Relaxed structures from a DFT study of Al on Zn's site at the coherent twin boundary on (111) in ZnTe (F-43m)

They can include metastable forms and reference structures, such as a clean host or a free molecule. Learned potentials proposed many of the starting structures, and made any amorphous part.

A guest at one site (AlTe120Zn119, charge +1), relaxed in r2SCAN:
240
Lattice="12.9704 -7.4884 0 0 14.9769 0 0 0 35.3345" pbc="T T T"
Te 6.491 -3.748 2.625
Te 10.813 -3.747 2.636
Te 4.334 -0.006 2.619
Te 8.653 -0.003 2.625
Te 6.48 3.742 2.636
Te 10.802 3.74 2.625
Te 2.161 3.756 2.619
Te -0.001 7.496 2.625
Te 4.324 7.496 2.625
Te 8.64 7.485 2.625
Te 12.959 7.482 2.619
Te 2.162 11.238 2.636
Zn 6.5 -1.257 3.497
Zn 2.161 -1.234 3.458
Zn 10.816 -1.246 3.505
Zn 0.012 2.489 3.46
Zn 4.31 2.489 3.458
Zn 8.645 2.489 3.506
Zn 12.965 2.502 3.505
Zn 6.477 6.242 3.505
Zn 10.794 6.232 3.497
Zn 2.162 6.257 3.497
Zn 4.329 9.99 3.506
Zn 8.649 9.978 3.505
Te 8.655 -4.995 6.159
Te 6.498 -1.256 6.151
Te 10.815 -1.253 6.158
Te 2.161 -1.246 6.161
Te 0.002 2.496 6.162
Te 4.321 2.495 6.161
Te 8.638 2.493 6.159
Te 6.478 6.236 6.159
Te 10.795 6.233 6.151
Te 2.162 6.256 6.151
Te 0 9.993 6.158
Te 4.322 9.994 6.159
Zn 4.368 -2.505 7.076
Zn 8.659 -2.503 7.062
Al 2.161 1.248 7.051
Zn 6.515 1.214 7.076
Zn 10.808 1.249 7.056
Zn 0.014 5.038 7.076
Zn 4.309 5.037 7.077
Zn 8.634 4.985 7.062
Zn 12.924 4.982 7.077
Zn 6.485 8.737 7.056
Zn 10.777 8.702 7.076
Zn 2.162 8.752 7.062
Te 4.334 -2.501 9.716
Te 8.649 -2.497 9.711
Te 2.162 1.249 9.703
Te 6.495 1.242 9.716
Te 10.809 1.248 9.707
Te 0.001 5.005 9.716
Te 4.323 5.005 9.716
Te 8.645 4.991 9.711
Te 12.959 4.987 9.716
Te 2.162 8.739 9.71
Te 6.485 8.737 9.707
Te 10.799 8.73 9.716
Zn 12.927 -4.967 10.604
Zn 6.494 -1.253 10.619
Zn 10.799 -1.24 10.611
Zn 4.367 2.522 10.604
Zn 8.658 2.501 10.612
Zn 12.968 2.484 10.611
Zn 6.494 6.249 10.612
Zn 10.799 6.236 10.619
Zn 2.161 6.252 10.619
Zn 4.325 9.973 10.611
Zn 8.636 9.989 10.612
Zn 2.162 13.679 10.604
Te 8.648 -4.994 13.245
Te 2.162 -1.241 13.233
Te 6.49 -1.25 13.249
Te 10.811 -1.247 13.245
Te 0.006 2.493 13.233
Te 4.318 2.493 13.233
Te 8.647 2.495 13.245
Te 2.162 6.245 13.249
Te 6.484 6.241 13.245
Te 10.805 6.238 13.25
Te -0.001 9.986 13.245
Te 4.325 9.986 13.245
Zn 6.487 -3.747 14.137
Zn 10.81 -3.744 14.128
Zn 4.329 -0.003 14.131
Zn 8.651 0 14.138
Zn 6.485 3.744 14.128
Zn 10.807 3.742 14.138
Zn 2.162 3.75 14.131
Zn -0.001 7.492 14.138
Zn 4.325 7.492 14.137
Zn 8.644 7.488 14.138
Zn 12.966 7.486 14.131
Zn 2.162 11.234 14.128
Te 6.487 -3.745 16.774
Te 10.812 -3.746 16.767
Te 0.001 0.001 16.768
Te 4.323 0.001 16.768
Te 8.649 -0.001 16.774
Te 2.162 3.743 16.768
Te 6.483 3.743 16.767
Te 10.808 3.744 16.774
Te 0.001 7.49 16.774
Te 4.324 7.49 16.774
Te 8.647 7.488 16.774
Te 2.162 11.236 16.767
Zn 10.809 -6.241 17.657
Zn 4.324 -2.496 17.657
Zn 8.65 -2.498 17.657
Zn 2.162 1.248 17.657
Zn 6.486 1.248 17.657
Zn 10.809 1.248 17.661
Zn 0.001 4.992 17.657
Zn 4.324 4.993 17.657
Zn 8.645 4.991 17.657
Zn 2.162 8.74 17.657
Zn 6.486 8.737 17.661
Zn 0 12.481 17.657
Te 10.81 -6.241 20.298
Te 4.324 -2.496 20.298
Te 8.649 -2.497 20.299
Te 2.162 1.248 20.298
Te 6.485 1.248 20.298
Te 10.809 1.248 20.302
Te 0.001 4.992 20.298
Te 4.324 4.992 20.298
Te 8.646 4.991 20.299
Te 2.162 8.738 20.299
Te 6.486 8.736 20.302
Te 0.001 12.481 20.298
Zn 8.648 -4.993 21.183
Zn 2.162 -1.248 21.182
Zn 6.487 -1.249 21.181
Zn 10.81 -1.249 21.183
Zn 0.001 2.496 21.183
Zn 4.324 2.496 21.182
Zn 8.647 2.495 21.183
Zn 2.162 6.241 21.181
Zn 6.485 6.24 21.183
Zn 10.808 6.24 21.181
Zn 0.001 9.985 21.183
Zn 4.324 9.985 21.183
Te 8.648 -4.993 23.827
Te 2.162 -1.248 23.827
Te 6.486 -1.249 23.826
Te 10.809 -1.249 23.827
Te 0.001 2.496 23.827
Te 4.324 2.496 23.827
Te 8.647 2.496 23.827
Te 2.162 6.24 23.826
Te 6.485 6.24 23.827
Te 10.809 6.24 23.826
Te 0.001 9.985 23.827
Te 4.324 9.985 23.827
Zn 6.486 -3.744 24.712
Zn 10.809 -3.745 24.712
Zn 0 -0.001 24.712
Zn 4.324 -0.001 24.712
Zn 8.647 -0.001 24.712
Zn 2.162 3.744 24.712
Zn 6.485 3.744 24.712
Zn 10.809 3.744 24.712
Zn 0.001 7.488 24.712
Zn 4.324 7.488 24.712
Zn 8.647 7.488 24.712
Zn 2.162 11.233 24.712
Te 6.486 -3.744 27.37
Te 10.809 -3.745 27.37
Te 0 -0.001 27.371
Te 4.324 -0.001 27.371
Te 8.647 -0.001 27.37
Te 2.162 3.744 27.371
Te 6.485 3.744 27.37
Te 10.809 3.744 27.37
Te 0.001 7.488 27.37
Te 4.324 7.488 27.37
Te 8.647 7.488 27.37
Te 2.162 11.233 27.37
Zn 8.648 -4.993 28.25
Zn 2.162 -1.248 28.251
Zn 6.486 -1.249 28.252
Zn 10.809 -1.249 28.25
Zn 0.001 2.496 28.251
Zn 4.324 2.496 28.251
Zn 8.647 2.496 28.25
Zn 2.162 6.241 28.252
Zn 6.486 6.24 28.25
Zn 10.809 6.24 28.253
Zn 0.001 9.985 28.25
Zn 4.324 9.984 28.25
Te 8.647 -4.993 30.9
Te 2.162 -1.249 30.902
Te 6.487 -1.249 30.903
Te 10.809 -1.248 30.9
Te 0 2.496 30.902
Te 4.324 2.496 30.902
Te 8.647 2.496 30.9
Te 2.162 6.242 30.903
Te 6.485 6.24 30.9
Te 10.807 6.239 30.903
Te 0 9.984 30.9
Te 4.324 9.984 30.9
Zn 10.808 -6.241 31.774
Zn 4.324 -2.497 31.774
Zn 8.649 -2.498 31.776
Zn 2.162 1.248 31.772
Zn 6.486 1.248 31.774
Zn 10.809 1.248 31.773
Zn 0 4.993 31.774
Zn 4.324 4.992 31.774
Zn 8.645 4.991 31.777
Zn 2.162 8.739 31.776
Zn 6.485 8.736 31.773
Zn 0 12.48 31.774
Te 4.325 -2.498 34.43
Te 8.651 -2.499 34.433
Te 2.162 1.248 34.429
Te 6.488 1.248 34.43
Te 10.809 1.248 34.428
Te -0.001 4.995 34.43
Te 4.324 4.995 34.431
Te 8.642 4.99 34.433
Te 12.968 4.99 34.431
Te 2.162 8.741 34.433
Te 6.485 8.736 34.428
Te 10.806 8.736 34.431
Zn 6.489 -3.746 35.302
Zn 10.813 -3.747 35.307
Zn 4.325 -0.001 35.29
Zn 8.65 -0.002 35.302
Zn 2.162 3.746 35.29
Zn 6.481 3.742 35.307
Zn 10.805 3.742 35.302
Zn 0 7.492 35.302
Zn 4.323 7.492 35.302
Zn 8.644 7.486 35.302
Zn 12.968 7.487 35.29
Zn 2.162 11.238 35.307

A guest at one site (AlTe120Zn119, charge +1), relaxed in r2SCAN:
240
Lattice="12.9704 -7.4884 0 0 14.9769 0 0 0 35.3345" pbc="T T T"
Te 12.969 -7.489 2.626
Te 6.486 -3.743 2.628
Te 10.809 -3.745 2.628
Te 4.323 -0.004 2.623
Te 8.648 -0.001 2.626
Te 2.158 3.746 2.623
Te 6.488 3.746 2.623
Te 10.808 3.743 2.628
Te 0.001 7.489 2.628
Te 4.323 7.49 2.626
Te 8.646 7.489 2.628
Te 2.161 11.233 2.628
Zn 8.647 -4.992 3.501
Zn 2.159 -1.247 3.497
Zn 6.487 -1.247 3.497
Zn 10.81 -1.249 3.499
Zn 0 2.494 3.497
Zn 4.323 2.496 3.466
Zn 8.647 2.494 3.497
Zn 2.163 6.242 3.497
Zn 6.483 6.242 3.497
Zn 10.807 6.24 3.499
Zn 0 9.985 3.501
Zn 4.323 9.986 3.499
Te 4.323 2.496 6.134
Te 8.647 -4.992 6.158
Te 12.968 -4.992 6.159
Te 6.486 -1.25 6.159
Te 10.808 -1.248 6.155
Te 8.649 2.496 6.159
Te 2.16 6.242 6.159
Te 6.486 6.242 6.159
Te 10.809 6.241 6.155
Te 0 9.985 6.158
Te 4.323 9.984 6.155
Te 2.161 13.727 6.159
Zn 8.651 -2.497 7.04
Zn 12.967 -2.495 7.033
Zn 10.812 1.246 7.04
Zn 2.167 1.251 6.994
Zn 6.48 1.251 6.995
Zn 4.323 4.986 6.994
Zn 8.65 4.994 7.032
Zn 12.966 4.991 7.04
Zn 2.162 8.741 7.04
Zn 6.485 8.741 7.04
Zn 10.805 8.734 7.04
Zn 4.323 12.478 7.032
Te 10.816 -6.238 9.703
Te 8.641 -2.491 9.703
Te 12.957 -2.488 9.698
Te 2.163 1.249 9.707
Te 6.483 1.249 9.707
Te 10.801 1.25 9.704
Te 4.323 4.99 9.706
Te 8.66 5 9.698
Te 2.163 8.728 9.704
Te 6.483 8.729 9.703
Te 0.006 12.486 9.703
Te 4.323 12.465 9.698
Zn 8.647 -4.992 10.6
Zn 12.938 -4.958 10.62
Zn 6.471 -1.294 10.62
Zn 10.796 -1.241 10.607
Al 4.323 2.496 10.591
Zn 8.679 2.531 10.62
Zn 10.821 6.247 10.607
Zn 2.116 6.251 10.62
Zn 6.531 6.251 10.62
Zn 0 9.984 10.6
Zn 4.323 9.97 10.607
Zn 2.175 13.683 10.62
Te 8.647 -4.992 13.24
Te 12.961 -4.997 13.249
Te 6.494 -1.254 13.249
Te 10.81 -1.249 13.244
Te 4.324 2.496 13.235
Te 8.657 2.491 13.249
Te 10.807 6.239 13.244
Te 2.161 6.251 13.249
Te 6.486 6.251 13.249
Te 0 9.985 13.24
Te 4.324 9.986 13.244
Te 2.153 13.723 13.249
Zn 10.798 -3.74 14.141
Zn 4.323 -0.05 14.134
Zn 8.657 -0.006 14.144
Zn 12.961 0.007 14.14
Zn 10.82 3.748 14.141
Zn 2.119 3.768 14.133
Zn 6.529 3.769 14.134
Zn 4.323 7.499 14.144
Zn 8.656 7.496 14.141
Zn 12.961 7.483 14.144
Zn 2.16 11.221 14.141
Zn 6.487 11.221 14.141
Te 6.487 -3.744 16.775
Te 10.809 -3.746 16.776
Te 4.324 0.007 16.765
Te 8.65 -0.002 16.777
Te 2.168 3.741 16.765
Te 6.48 3.741 16.765
Te 10.809 3.742 16.775
Te 0.002 7.489 16.775
Te 4.324 7.492 16.777
Te 8.646 7.489 16.775
Te 12.968 7.487 16.777
Te 2.161 11.233 16.776
Zn 4.324 -2.496 17.659
Zn 8.649 -2.498 17.667
Zn 2.157 1.245 17.662
Zn 6.49 1.245 17.662
Zn 10.811 1.248 17.667
Zn 0.001 4.992 17.659
Zn 4.323 4.997 17.662
Zn 8.647 4.992 17.659
Zn 2.161 8.738 17.667
Zn 6.486 8.739 17.667
Zn 10.806 8.736 17.667
Zn -0.001 12.479 17.667
Te 10.808 -6.241 20.304
Te 4.324 -2.493 20.298
Te 8.648 -2.497 20.304
Te 2.163 1.248 20.299
Te 6.485 1.248 20.299
Te 10.81 1.247 20.304
Te 0.003 4.99 20.297
Te 4.324 4.991 20.299
Te 8.644 4.99 20.298
Te 2.162 8.737 20.304
Te 6.485 8.737 20.304
Te -0.001 12.48 20.304
Zn 8.647 -4.993 21.191
Zn 2.162 -1.248 21.188
Zn 6.486 -1.248 21.188
Zn 10.811 -1.25 21.187
Zn 0 2.496 21.187
Zn 4.324 2.496 21.187
Zn 8.647 2.496 21.187
Zn 2.162 6.24 21.188
Zn 6.485 6.24 21.187
Zn 10.806 6.239 21.187
Zn 0 9.984 21.191
Zn 4.324 9.987 21.187
Te 8.647 -4.993 23.831
Te 2.162 -1.248 23.828
Te 6.485 -1.248 23.828
Te 10.81 -1.249 23.828
Te 0.001 2.496 23.828
Te 4.324 2.496 23.828
Te 8.647 2.496 23.828
Te 2.162 6.24 23.828
Te 6.485 6.24 23.828
Te 10.807 6.239 23.828
Te 0 9.984 23.831
Te 4.324 9.986 23.828
Zn 6.485 -3.744 24.718
Zn 10.809 -3.745 24.718
Zn -0.001 -0.001 24.716
Zn 4.324 0 24.717
Zn 8.648 -0.001 24.716
Zn 2.162 3.744 24.717
Zn 6.485 3.744 24.717
Zn 10.808 3.744 24.718
Zn 0.001 7.488 24.718
Zn 4.324 7.489 24.716
Zn 8.646 7.488 24.718
Zn 2.162 11.233 24.718
Te 6.485 -3.744 27.372
Te 10.809 -3.744 27.372
Te 0 0 27.371
Te 4.324 0 27.372
Te 8.647 0 27.371
Te 2.162 3.744 27.371
Te 6.485 3.744 27.371
Te 10.809 3.744 27.372
Te 0 7.488 27.372
Te 4.324 7.489 27.371
Te 8.647 7.488 27.372
Te 2.162 11.233 27.372
Zn 8.647 -4.992 28.256
Zn 2.162 -1.248 28.256
Zn 6.486 -1.248 28.256
Zn 10.809 -1.248 28.256
Zn 0 2.496 28.256
Zn 4.324 2.496 28.256
Zn 8.647 2.496 28.256
Zn 2.162 6.24 28.256
Zn 6.485 6.24 28.256
Zn 10.809 6.24 28.256
Zn 0 9.985 28.256
Zn 4.324 9.984 28.256
Te 8.647 -4.992 30.903
Te 2.161 -1.248 30.902
Te 6.485 -1.248 30.902
Te 10.808 -1.248 30.902
Te 0 2.496 30.902
Te 4.323 2.496 30.902
Te 8.647 2.496 30.902
Te 2.162 6.241 30.902
Te 6.485 6.241 30.902
Te 10.809 6.241 30.902
Te 0 9.985 30.903
Te 4.323 9.984 30.902
Zn 10.808 -6.24 31.78
Zn 4.323 -2.497 31.778
Zn 8.647 -2.496 31.78
Zn 2.162 1.248 31.778
Zn 6.485 1.248 31.778
Zn 10.809 1.248 31.78
Zn 0 4.993 31.778
Zn 4.323 4.992 31.778
Zn 8.647 4.993 31.778
Zn 2.162 8.737 31.78
Zn 6.485 8.737 31.78
Zn 0 12.481 31.78
Te 10.808 -6.241 34.432
Te 8.647 -2.496 34.432
Te 12.969 -2.495 34.43
Te 2.161 1.248 34.43
Te 6.485 1.248 34.43
Te 10.809 1.248 34.432
Te 4.323 4.993 34.43
Te 8.648 4.993 34.43
Te 2.161 8.737 34.432
Te 6.485 8.737 34.432
Te -0.001 12.48 34.432
Te 4.323 12.479 34.43
Zn 6.485 -3.744 35.307
Zn 10.809 -3.745 35.306
Zn 0 0 35.304
Zn 4.323 -0.001 35.3
Zn 8.647 0 35.304
Zn 2.16 3.745 35.3
Zn 6.486 3.745 35.3
Zn 10.808 3.744 35.307
Zn 0.001 7.488 35.306
Zn 4.323 7.489 35.304
Zn 8.646 7.489 35.307
Zn 2.161 11.233 35.307

A guest at one site (AlTe120Zn119, charge +1), relaxed in r2SCAN:
240
Lattice="12.9704 -7.4884 0 0 14.9769 0 0 0 35.3345" pbc="T T T"
Te 6.485 -3.736 2.628
Te 10.816 -3.748 2.628
Te 4.323 0.003 2.633
Te 8.66 -0.007 2.622
Te 2.163 3.744 2.632
Te 6.484 3.744 2.632
Te 10.802 3.741 2.628
Te 0.007 7.484 2.628
Te 4.324 7.504 2.622
Te 8.64 7.484 2.628
Te 12.957 7.481 2.622
Te 2.162 11.24 2.628
Zn 8.647 -4.992 3.522
Zn 12.938 -5.027 3.541
Zn 6.531 -1.258 3.54
Zn 10.822 -1.255 3.525
Al 4.324 2.497 3.52
Zn 8.679 2.462 3.54
Zn 10.795 6.233 3.525
Zn 2.176 6.285 3.54
Zn 6.472 6.286 3.541
Zn 0 9.985 3.522
Zn 4.324 10 3.526
Zn 2.115 13.717 3.541
Te 8.647 -4.992 6.163
Te 12.96 -4.987 6.17
Te 6.486 -1.259 6.17
Te 10.807 -1.247 6.164
Te 4.324 2.497 6.163
Te 8.657 2.501 6.17
Te 2.152 6.247 6.17
Te 6.494 6.247 6.171
Te 10.81 6.241 6.164
Te 0 9.985 6.163
Te 4.324 9.983 6.164
Te 2.161 13.718 6.171
Zn 8.656 -2.502 7.068
Zn 12.96 -2.49 7.071
Zn 2.117 1.223 7.062
Zn 6.531 1.222 7.063
Zn 10.82 1.243 7.068
Zn 4.323 5.044 7.062
Zn 8.657 4.998 7.071
Zn 12.961 4.986 7.068
Zn 2.161 8.749 7.068
Zn 6.487 8.749 7.068
Zn 10.798 8.732 7.068
Zn 4.324 12.47 7.072
Te 10.808 -6.241 9.712
Te 4.323 -2.497 9.713
Te 8.647 -2.497 9.712
Te 12.969 -2.495 9.713
Te 2.165 1.25 9.702
Te 10.809 1.248 9.712
Te 6.482 1.25 9.702
Te 4.323 4.989 9.702
Te 8.648 4.993 9.713
Te 2.161 8.737 9.712
Te 6.485 8.737 9.712
Te -0.001 12.48 9.712
Zn 8.646 -4.992 10.607
Zn 12.969 -4.992 10.602
Zn 6.485 -1.25 10.603
Zn 10.807 -1.247 10.608
Zn 4.323 2.496 10.605
Zn 8.648 2.497 10.602
Zn 2.16 6.241 10.603
Zn 6.486 6.241 10.603
Zn 10.81 6.241 10.608
Zn 0 9.985 10.608
Zn 4.323 9.982 10.608
Zn 2.161 13.727 10.603
Te 8.647 -4.992 13.243
Te 2.161 -1.246 13.239
Te 6.486 -1.246 13.239
Te 10.809 -1.249 13.243
Te 0.001 2.495 13.239
Te 4.324 2.496 13.239
Te 8.646 2.495 13.239
Te 2.164 6.24 13.239
Te 6.483 6.24 13.239
Te 10.808 6.24 13.243
Te 0 9.985 13.243
Te 4.323 9.985 13.243
Zn 6.485 -3.743 14.127
Zn 10.81 -3.745 14.127
Zn -0.001 0 14.129
Zn 4.323 -0.001 14.127
Zn 8.647 0 14.128
Zn 2.161 3.745 14.127
Zn 6.486 3.745 14.127
Zn 10.808 3.743 14.127
Zn 0.001 7.488 14.127
Zn 4.323 7.489 14.129
Zn 8.646 7.488 14.127
Zn 2.161 11.234 14.127
Te 6.485 -3.744 16.768
Te 10.81 -3.745 16.768
Te 0 0 16.769
Te 4.324 0 16.768
Te 8.647 0 16.769
Te 2.162 3.744 16.768
Te 6.485 3.744 16.768
Te 10.808 3.744 16.768
Te 0.001 7.488 16.768
Te 4.324 7.488 16.769
Te 8.646 7.488 16.768
Te 2.162 11.233 16.768
Zn 10.808 -6.241 17.652
Zn 4.324 -2.496 17.652
Zn 8.647 -2.497 17.652
Zn 2.162 1.248 17.652
Zn 6.485 1.248 17.652
Zn 10.809 1.248 17.652
Zn 0 4.992 17.652
Zn 4.324 4.992 17.652
Zn 8.647 4.992 17.652
Zn 2.162 8.737 17.652
Zn 6.485 8.737 17.652
Zn 0 12.48 17.652
Te 10.809 -6.241 20.296
Te 4.324 -2.496 20.297
Te 8.647 -2.496 20.296
Te 2.162 1.248 20.297
Te 6.485 1.248 20.297
Te 10.809 1.248 20.296
Te 0.001 4.992 20.297
Te 4.324 4.992 20.297
Te 8.647 4.992 20.297
Te 2.162 8.736 20.296
Te 6.485 8.736 20.296
Te 0 12.481 20.296
Zn 8.647 -4.993 21.176
Zn 2.162 -1.248 21.177
Zn 6.486 -1.248 21.177
Zn 10.809 -1.248 21.176
Zn 0 2.496 21.177
Zn 4.324 2.496 21.178
Zn 8.647 2.496 21.177
Zn 2.162 6.24 21.177
Zn 6.485 6.24 21.177
Zn 10.809 6.24 21.176
Zn 0 9.984 21.176
Zn 4.324 9.984 21.176
Te 8.647 -4.993 23.824
Te 2.162 -1.248 23.825
Te 6.486 -1.248 23.825
Te 10.809 -1.248 23.824
Te 0 2.495 23.825
Te 4.324 2.496 23.826
Te 8.647 2.495 23.825
Te 2.162 6.24 23.825
Te 6.485 6.24 23.825
Te 10.809 6.24 23.824
Te 0 9.984 23.824
Te 4.324 9.984 23.824
Zn 6.485 -3.744 24.706
Zn 10.809 -3.744 24.706
Zn 0 -0.001 24.708
Zn 4.324 -0.001 24.707
Zn 8.648 -0.001 24.708
Zn 2.162 3.744 24.707
Zn 6.486 3.744 24.707
Zn 10.809 3.744 24.706
Zn 0 7.488 24.706
Zn 4.324 7.489 24.708
Zn 8.647 7.488 24.706
Zn 2.162 11.232 24.706
Te 6.486 -3.744 27.368
Te 10.809 -3.745 27.368
Te 4.324 -0.001 27.369
Te 8.649 -0.001 27.371
Te 2.162 3.744 27.369
Te 6.486 3.744 27.369
Te 10.809 3.744 27.368
Te 0.001 7.488 27.368
Te 4.324 7.49 27.371
Te 8.647 7.488 27.368
Te 2.162 11.233 27.368
Te -0.001 14.976 27.371
Zn 8.648 -4.992 28.245
Zn 2.162 -1.249 28.246
Zn 6.486 -1.249 28.246
Zn 10.811 -1.249 28.248
Zn 0 2.496 28.246
Zn 4.324 2.496 28.244
Zn 8.648 2.496 28.246
Zn 2.162 6.241 28.246
Zn 6.486 6.241 28.246
Zn 10.807 6.239 28.248
Zn 0.001 9.985 28.245
Zn 4.324 9.987 28.249
Te 8.647 -4.992 30.898
Te 12.968 -4.993 30.901
Te 6.487 -1.25 30.9
Te 10.814 -1.251 30.903
Te 4.324 2.496 30.899
Te 8.65 2.496 30.901
Te 2.161 6.243 30.9
Te 6.487 6.243 30.901
Te 10.805 6.238 30.903
Te 0 9.984 30.898
Te 4.324 9.99 30.903
Te 2.16 13.727 30.901
Zn 4.324 -2.491 31.777
Zn 8.651 -2.498 31.771
Zn 2.16 1.247 31.76
Zn 6.488 1.247 31.76
Zn 10.812 1.246 31.771
Zn 0.005 4.99 31.777
Zn 4.324 4.995 31.76
Zn 8.643 4.99 31.777
Zn 12.967 4.991 31.772
Zn 2.163 8.74 31.772
Zn 6.485 8.74 31.772
Zn 10.806 8.734 31.771
Te 4.324 -2.49 34.441
Te 8.653 -2.5 34.429
Te 2.152 1.242 34.424
Te 6.495 1.242 34.423
Te 10.815 1.245 34.429
Te 0.005 4.99 34.44
Te 4.324 5.004 34.424
Te 8.642 4.99 34.44
Te 12.965 4.989 34.429
Te 2.162 8.744 34.429
Te 6.486 8.744 34.429
Te 10.803 8.733 34.429
Zn 10.811 -3.751 35.309
Zn 6.491 -3.739 35.309
Zn 4.324 0.015 35.266
Zn 8.661 -0.008 35.301
Zn 2.175 3.737 35.265
Zn 6.473 3.737 35.265
Zn 10.807 3.737 35.309
Zn 0.007 7.491 35.309
Zn 4.324 7.505 35.301
Zn 8.64 7.491 35.309
Zn 12.957 7.481 35.301
Zn 2.157 11.238 35.309
